Relaxed structures from a DFT study of interstitial H near the interface of monoclinic HfO2(001) on amorphous SiO2

They can include metastable forms and reference structures, such as a clean host or a free molecule. Learned potentials proposed many of the starting structures, and made any amorphous part.

A periodic cell (HHf100O356Si78, charge -1), relaxed in HSE06:
535
Lattice="11.5873 11.5557 0 -11.3424 11.5557 0 0 0 26.6217" pbc="T T T"
O -8.03 11.276 0.022
O 2.901 8.617 0.133
O -3.504 8.836 0.108
O 7.93 8.791 0.081
O 3.473 11.325 0.104
O -0.842 13.383 0.116
O 0.67 15.632 0.052
O 2.991 20.184 0.078
O -0.639 1.666 0.175
O 0.533 4.131 0.197
O 1.201 6.752 0.241
O -4.964 15.717 0.222
O 1.292 18.288 0.193
O 6.302 15.714 0.33
O 0.603 9.334 0.499
O 2.929 13.859 0.526
O -1.639 16.891 0.481
O 0.719 20.862 0.538
O -1.843 5.333 0.587
O -6.002 7.036 0.747
Hf -5.85 11.392 0.686
Hf 5.783 11.44 0.675
O 7.667 11.837 0.654
O -3.952 11.858 0.659
Hf 3.681 18.355 0.948
O 5.376 6.971 0.966
Hf -1.45 9.019 0.973
Hf -1.34 20.587 0.97
Hf 3.44 6.742 1.084
Hf 0.915 13.786 1.23
Hf -3.689 4.499 1.284
Hf -6.364 14.834 1.302
Hf -3.425 16.08 1.273
Hf 1.084 2.292 1.432
Hf -2.249 12.348 1.411
Hf 9.384 12.39 1.398
Hf 4.869 14.76 1.4
Hf -9.053 10.113 1.546
Hf 0.116 5.617 1.645
Hf 2.44 10.109 1.566
Hf 0.277 17.153 1.584
Hf -4.636 7.995 1.691
Hf 6.809 8.008 1.675
O 3.697 4.758 1.776
O -10.124 11.835 1.818
O 1.336 11.874 1.784
O -2.977 14.258 1.837
O 8.506 14.26 1.806
O 3.761 16.471 1.769
O -5.591 9.736 1.884
O 5.865 9.762 1.886
O -0.8 7.406 2.048
O -0.708 18.913 1.999
O -1.344 10.704 2.398
O 10.163 10.702 2.391
O 5.624 13.016 2.367
O -5.872 13.155 2.393
O -3.56 17.769 2.448
O -3.728 6.186 2.494
O 1.042 15.342 2.544
O -8.16 8.383 2.56
O 3.315 8.393 2.604
O 0.835 3.928 2.67
O -2.847 8.684 2.72
O 8.628 8.702 2.712
O -7.539 11.035 2.715
O -0.503 13.302 2.742
O -8.48 14.024 2.655
O -0.579 1.765 2.804
O 1.848 6.255 2.766
O 3.86 10.984 2.812
O -4.973 15.633 2.775
O 6.454 15.575 2.846
O 1.82 17.839 2.816
O 3.684 14.419 3.232
O -1.045 16.662 3.188
O -1.191 5.157 3.271
O 1.257 9.731 3.27
O -3.21 12.135 3.294
O 8.341 12.149 3.292
O 1.395 21.285 3.287
O -5.584 7.598 3.496
Hf 2.723 4.413 3.636
O 5.99 7.663 3.562
Hf -1.973 6.998 3.734
Hf -6.631 9.39 3.734
Hf -11.117 11.548 3.672
Hf 0.351 11.55 3.651
Hf 7.299 13.843 3.692
Hf -4.222 13.868 3.709
Hf 2.755 16.181 3.697
Hf -1.849 18.545 3.699
Hf 4.857 9.381 3.761
Hf 4.105 12.625 4.041
Hf -7.461 12.755 3.984
Hf 1.804 7.904 4.138
Hf -2.8 10.319 4.1
Hf 8.677 10.327 4.09
Hf 1.9 19.495 4.131
Hf -0.599 3.374 4.19
Hf -5.142 5.708 4.191
H -7.035 14.752 4.206
Hf -0.485 14.912 4.151
Hf -5.038 17.292 4.165
O 4.296 5.549 4.398
O 6.667 10.108 4.45
O 2.067 12.356 4.416
O -2.607 3.067 4.528
O -4.804 10.034 4.455
O -9.424 12.288 4.481
O -2.483 14.601 4.511
O 4.453 16.949 4.488
O -0.217 7.558 4.576
O -0.112 19.108 4.566
O -0.916 10.567 5.045
O -5.485 12.86 5.032
O 6 12.899 5.043
O 1.365 3.587 5.135
O -3.246 5.958 5.148
O 10.547 10.547 5.06
O 1.43 15.198 5.098
O -3.123 17.504 5.108
O -7.823 8.251 5.152
O 3.66 8.276 5.171
O -7.103 10.714 5.329
O -0.184 13.033 5.338
O -0.33 1.476 5.378
O 2.041 6.102 5.435
O -2.497 8.403 5.382
O 4.392 10.743 5.365
O -4.735 15.351 5.356
O 6.736 15.36 5.409
O 2.195 17.629 5.413
O -2.389 19.952 5.366
O 1.379 8.982 5.916
O -3.187 11.311 5.923
O 8.29 11.314 5.935
O 3.726 13.617 5.908
O -0.843 15.959 5.942
O 1.485 20.514 5.928
O -0.945 4.392 5.986
O -7.773 13.443 6.003
O -5.508 6.612 6.059
O 5.959 6.567 6.068
Hf 1.565 1.716 6.33
Hf 3.916 6.372 6.347
Hf -0.59 8.625 6.34
Hf -5.207 10.988 6.268
Hf 6.296 10.984 6.302
Hf 1.719 13.305 6.28
Hf -2.865 15.626 6.328
Hf -0.491 20.184 6.337
Hf -2.976 4.073 6.362
Hf 4.053 17.928 6.374
Hf -8.36 9.663 6.734
Hf 3.114 9.669 6.747
Hf -1.441 11.984 6.702
Hf 10.026 11.981 6.728
Hf -6.062 14.306 6.657
Hf 5.448 14.328 6.722
Hf 0.799 5.075 6.796
Hf -3.762 7.37 6.801
Hf 0.894 16.629 6.781
Hf -3.641 18.913 6.779
O 2.142 11.458 7.045
O 4.3 4.511 7.067
O -4.752 9.141 7.102
O 6.708 9.131 7.088
O -9.377 11.407 7.066
O -2.369 13.806 7.123
O 4.491 16.103 7.149
O -0.143 6.864 7.25
O 9.093 13.804 7.151
O -0.029 18.418 7.237
O -0.583 10.29 7.64
O -5.137 12.622 7.643
O 1.644 3.353 7.745
O 6.333 12.623 7.667
O 1.774 14.921 7.711
O -0.475 21.832 7.661
O -2.89 5.669 7.791
O -7.463 7.968 7.766
O 3.999 7.966 7.765
O -2.77 17.222 7.758
O -6.688 10.535 7.921
O 4.792 10.531 7.94
O 0.228 12.854 7.946
O 0.097 1.287 7.983
O 2.454 5.923 8.047
O -2.106 8.202 8.038
O -4.331 15.198 7.961
O 7.147 15.195 8.008
O 2.57 17.482 8.04
O -1.993 19.753 8.033
O 2.01 9.311 8.508
O -2.516 11.65 8.513
O 8.944 11.646 8.536
O -7.032 14.016 8.542
O 4.404 13.999 8.543
O 2.133 20.85 8.519
O -0.304 4.718 8.641
O -0.191 16.267 8.61
O -4.8 7.047 8.687
O 6.675 7.051 8.676
Hf -5.8 8.821 8.928
Hf 5.668 8.813 8.933
Hf -10.377 11.099 8.892
Hf 1.088 11.122 8.869
Hf -3.447 13.44 8.872
Hf 8.036 13.439 8.912
Hf 3.321 4.207 8.962
Hf 3.444 15.772 8.971
Hf -1.228 6.519 9.071
Hf -1.112 18.072 9.06
Hf -2.088 9.846 9.348
Hf -6.642 12.169 9.267
Hf 4.826 12.164 9.287
Hf 0.161 2.902 9.389
Hf -4.364 5.22 9.446
Hf 2.493 7.561 9.447
Hf 9.376 9.835 9.361
Hf 0.277 14.455 9.365
Hf -4.242 16.767 9.406
Hf 2.609 19.112 9.453
O -4.073 9.542 9.726
O 7.389 9.546 9.729
O -8.638 11.832 9.661
O 2.83 11.821 9.667
O -6.25 16.48 9.827
O -1.829 2.447 9.887
O 0.533 7.114 9.927
O -1.712 14.001 9.854
O 5.217 16.458 9.866
O 0.645 18.658 9.927
O -0.211 10.142 10.197
O -4.758 12.401 10.238
O -0.093 21.68 10.219
O 2.027 3.186 10.319
O 6.708 12.408 10.262
O 2.138 14.742 10.303
O -2.505 5.391 10.421
O -7.044 7.744 10.392
O 4.426 7.748 10.385
O -2.385 16.93 10.375
O -6.33 10.234 10.504
O 5.139 10.237 10.515
O 0.587 12.555 10.544
O -4.018 14.853 10.505
O 7.458 14.857 10.543
O 0.465 0.99 10.569
O 2.833 5.605 10.634
O 2.953 17.159 10.637
O -1.767 7.918 10.736
O -1.656 19.466 10.737
O 2.112 8.842 11.107
O -2.496 10.953 11.134
O 8.968 10.952 11.148
O -7.025 13.175 11.063
O 4.439 13.187 11.071
O 2.227 20.391 11.114
O -0.096 15.432 11.244
O -0.209 3.872 11.271
O -4.754 6.127 11.523
Hf -9.019 12.771 11.529
Hf 2.441 12.772 11.521
O -4.625 17.68 11.509
Hf -2.247 3.633 11.598
Hf 4.714 5.934 11.606
Hf -4.404 10.457 11.593
Hf 7.059 10.463 11.604
Hf -2.134 15.188 11.559
Hf 4.828 17.487 11.626
Hf 0.119 8.253 11.71
Hf 0.23 19.807 11.712
Hf -0.711 11.536 11.822
Hf 10.754 11.531 11.846
Hf -5.214 13.755 11.772
Hf 6.25 13.763 11.799
Hf -7.614 9.466 11.891
Hf 3.85 9.475 11.894
Hf 1.561 4.597 12.032
Hf 1.67 16.15 12.023
O -8.45 11.139 12.34
O 3.02 11.15 12.346
Hf -3.049 7.032 12.379
O -3.938 8.76 12.373
O 7.515 8.762 12.381
Hf -2.94 18.59 12.387
O -6.332 15.418 12.459
O 5.129 15.419 12.496
O 1.468 6.878 12.574
O 1.577 18.426 12.573
O -0.446 9.842 12.707
O -0.329 21.389 12.723
O -1.708 13.208 12.781
O 9.754 13.203 12.811
O 2.658 14.451 12.844
O 2.547 2.895 12.856
O -4.142 12.23 12.865
O 7.32 12.232 12.885
O -7.469 7.712 13
O 4.013 7.713 12.989
O -3.731 14.629 13.016
O -2.106 4.938 13.107
O -6.013 10.513 13.079
O 5.45 10.513 13.089
O 7.735 14.63 13.05
O -2.005 16.505 13.062
O -0.977 7.07 13.178
O -10.657 12.206 13.171
O 0.804 12.207 13.153
O -0.867 18.626 13.187
O 3.298 5.394 13.261
O 3.403 16.947 13.27
Si -7.332 14.679 13.53
Si 4.111 14.67 13.542
Si 2.728 6.884 13.58
O -6.557 13.168 13.592
O 4.894 13.162 13.605
Si -3.097 13.265 13.622
O 0.585 16.33 13.644
Si 2.831 18.437 13.587
O 0.486 4.787 13.661
Si 8.364 13.262 13.652
Si -0.867 5.585 13.944
Si -0.77 17.127 13.923
Si -6.311 11.619 14.222
Si 5.145 11.614 14.234
O 1.605 9.817 14.262
O 1.717 21.372 14.279
O -3.395 6.922 14.362
O -3.285 18.474 14.37
Si -10.649 11.273 14.479
Si 0.814 11.269 14.459
O -7.397 15.111 15.039
O 2.323 7.403 15.06
O -0.686 10.995 15.062
O 10.776 11.008 15.072
O -7.549 11.078 15.065
O 3.913 11.062 15.079
O 4.003 15.074 15.057
O 2.417 18.953 15.067
O -3.145 13.245 15.245
O 8.309 13.236 15.276
O -5.206 11.81 15.373
O 6.248 11.807 15.386
O -1.033 5.39 15.549
Si 1.62 8.789 15.526
O -0.966 16.891 15.517
Si 1.739 20.349 15.546
O -2.502 9.082 15.585
O 8.97 9.082 15.559
O -9.843 11.945 15.737
O 1.617 11.952 15.714
Si -3.25 7.638 15.777
Si -3.112 19.195 15.781
O 0.073 8.615 15.932
Si -1.104 9.742 16.01
O 0.201 20.205 15.995
Si -0.995 21.316 16.022
Si -4.442 12.94 16.217
Si 7 12.942 16.235
Si -8.563 11.12 16.301
Si 2.883 11.123 16.301
O -4.71 7.842 16.416
O 6.109 14.295 16.437
O 6.785 7.833 16.455
O -5.333 14.288 16.451
Si -6.721 15.14 16.489
Si 4.715 15.136 16.489
O -8.984 9.586 16.675
O 2.446 9.593 16.676
O 4.793 5.151 16.821
O 4.885 16.709 16.786
O -2.469 6.846 16.987
O -2.295 18.421 16.979
Si -1.219 5.835 17.087
Si -1.089 17.356 17.055
O -1.188 10.28 17.513
O 10.195 10.316 17.512
O -7.825 14.512 17.473
O 3.642 14.518 17.512
O 0.296 18.041 17.53
O 0.111 6.59 17.614
O -7.929 11.868 17.57
O 3.508 11.874 17.573
O -6.894 7.699 17.675
O 4.569 7.708 17.653
O -4.095 12.314 17.664
O 7.309 12.333 17.698
Si -5.384 8.308 17.789
Si 6.08 8.304 17.809
Si 4.179 6.156 17.937
O -5.142 9.894 17.867
O 6.325 9.889 17.887
Si 4.327 17.695 17.948
O 2.593 6.009 18.078
O -1.436 4.654 18.221
O -1.338 16.194 18.199
O 2.753 17.529 18.166
Si -8.263 13.247 18.358
Si 3.185 13.246 18.376
O 1.508 1.711 18.689
Si -4.406 11.076 18.689
Si 7.022 11.086 18.721
O 1.613 13.274 18.705
Si 1.193 6.369 18.781
Si 1.309 17.883 18.769
Si -1.381 10.557 19.074
Si 10.047 10.591 19.079
O -4.805 7.694 19.187
O 6.613 7.688 19.225
O 4.894 5.692 19.305
O 5.123 17.205 19.262
O -2.979 10.665 19.352
O 8.455 10.714 19.391
O -0.591 11.907 19.447
O 10.864 11.93 19.43
O 1.389 19.241 19.614
Si -0.74 4.364 19.691
O 0.669 5.163 19.718
O 1.349 7.702 19.662
O -7.344 13.307 19.666
O 4.085 13.286 19.697
Si -0.658 15.905 19.674
O 0.752 16.7 19.716
Si 0.396 1.454 19.843
O -5.475 11.421 19.839
O -0.702 9.367 19.942
O 5.93 11.388 19.868
Si 0.501 13.012 19.856
O -0.624 20.94 19.924
O -0.43 2.821 20.005
O -0.352 14.363 19.999
Si -5.309 6.434 20.062
Si 6.09 6.427 20.092
O -4.064 5.465 20.334
O -4.023 16.976 20.312
O -9.662 10.09 20.391
Si 0.743 8.906 20.522
O 1.83 10.116 20.474
Si 0.82 20.454 20.485
Si -6.507 12.349 20.651
Si 4.936 12.351 20.69
O -1.657 4.858 20.931
O -1.595 16.397 20.896
O -10.138 12.515 21.175
O 1.304 12.549 21.206
O -5.994 6.829 21.484
O 5.449 6.806 21.538
Si -9.242 11.188 21.522
O -7.643 11.5 21.461
O -5.523 13.271 21.52
O 5.962 13.285 21.499
Si -3.055 16.555 21.534
Si -3.12 5.015 21.564
Si 2.2 11.237 21.6
O 3.801 11.558 21.567
O -6.159 15.737 22.025
O 5.367 15.759 21.996
O 0.651 20.025 22.04
O 0.564 8.475 22.075
O 7.886 15.149 22.146
O -3.626 15.148 22.158
Si -5.122 14.546 22.401
Si 6.386 14.558 22.373
Si 5.026 5.68 22.626
Si 5.171 17.263 22.573
O -3.064 17.757 22.643
O -3.151 6.19 22.703
O -9.663 10.527 22.947
O 1.718 10.611 23.035
O 3.679 17.38 23.115
O 3.558 5.848 23.212
Si 0.762 9.329 23.434
Si 0.875 20.901 23.387
O -5.447 5.85 23.856
O -5.3 14.003 23.921
O 6.199 14.011 23.893
O -5.302 17.333 23.881
O -0.544 21.47 23.879
Si -4.052 6.613 24.002
O -0.676 9.798 23.98
Si -3.935 18.156 23.967
O 7.068 8.151 24.233
O -4.334 8.177 24.258
O -1.183 12.245 24.337
O 10.127 12.331 24.415
O -7.727 12.788 24.443
O -0.116 14.539 24.429
O 1.87 16.167 24.357
O 0.017 2.858 24.547
O 1.68 4.787 24.466
O -3.179 10.416 24.497
O 8.288 10.357 24.452
Si 3.219 5.154 24.648
O 1.373 8.413 24.613
O 3.672 12.987 24.605
Si 3.362 16.71 24.565
O 1.421 19.979 24.595
O -0.56 17.077 24.732
O -0.804 5.338 24.827
Si -1.652 10.764 24.81
Si 9.791 10.789 24.776
Si -6.599 13.895 24.867
Si 4.956 13.978 24.904
O -7.266 15.352 24.907
O 4.31 15.443 24.927
Si 0.483 15.902 25.065
Si -0.232 1.433 25.225
Si 0.37 4.288 25.195
O -10.237 12.038 25.181
Si -0.238 13.166 25.223
O -3.311 6.036 25.32
Si -4.178 9.417 25.307
Si 7.279 9.39 25.273
O -3.12 17.619 25.255
O -5.51 10.198 25.735
O 5.983 10.22 25.712
Si -8.724 12.405 25.685
O 1.27 12.649 25.691
O 3.568 17.748 25.721
Si -1.59 17.809 25.73
Si -1.769 6.176 25.801
O 3.528 6.11 25.854
O -1.284 7.68 26.021
Si 2.91 12.652 26.001
O -1.147 19.314 25.976
Si 1.403 8.224 26.213
Si 1.484 19.778 26.192
O 9.964 10.72 26.391
O -1.514 10.77 26.428
O -6.203 13.399 26.381
O 5.37 13.389 26.373
O -8.938 13.739 26.576
